Relaxed structures: Ni5Al3 with Pt on 5 of 15 Ni sites

The cell and atoms relaxed within their starting symmetry. The learned potential PET-MAD chose the sites of any additives.

The crystal (Al9Ni10Pt5), relaxed in r2SCAN:
{"group": "P-1", "cell": {"a": 6.375, "b": 6.389, "c": 8.458, "alpha": 74.56, "beta": 74.72, "gamma": 66.09}, "sites": [["Al", "1h", 0.5, 0.5, 0.5], ["Al", "2i", 0.0908, 0.1021, 0.1861], ["Al", "2i", 0.1636, 0.1723, 0.8364], ["Al", "2i", 0.2367, 0.2401, 0.4767], ["Al", "2i", 0.421, 0.4307, 0.8581], ["Ni", "1b", 0, 0, 0.5], ["Ni", "1c", 0, 0.5, 0], ["Ni", "2i", 0.1113, 0.5548, 0.671], ["Ni", "2i", 0.2197, 0.7756, 0.9991], ["Ni", "2i", 0.3238, 0.3396, 0.1625], ["Ni", "2i", 0.4438, 0.89, 0.3327], ["Pt", "1d", 0.5, 0, 0], ["Pt", "2i", 0.1677, 0.6677, 0.3318], ["Pt", "2i", 0.3352, 0.8338, 0.6677]]}
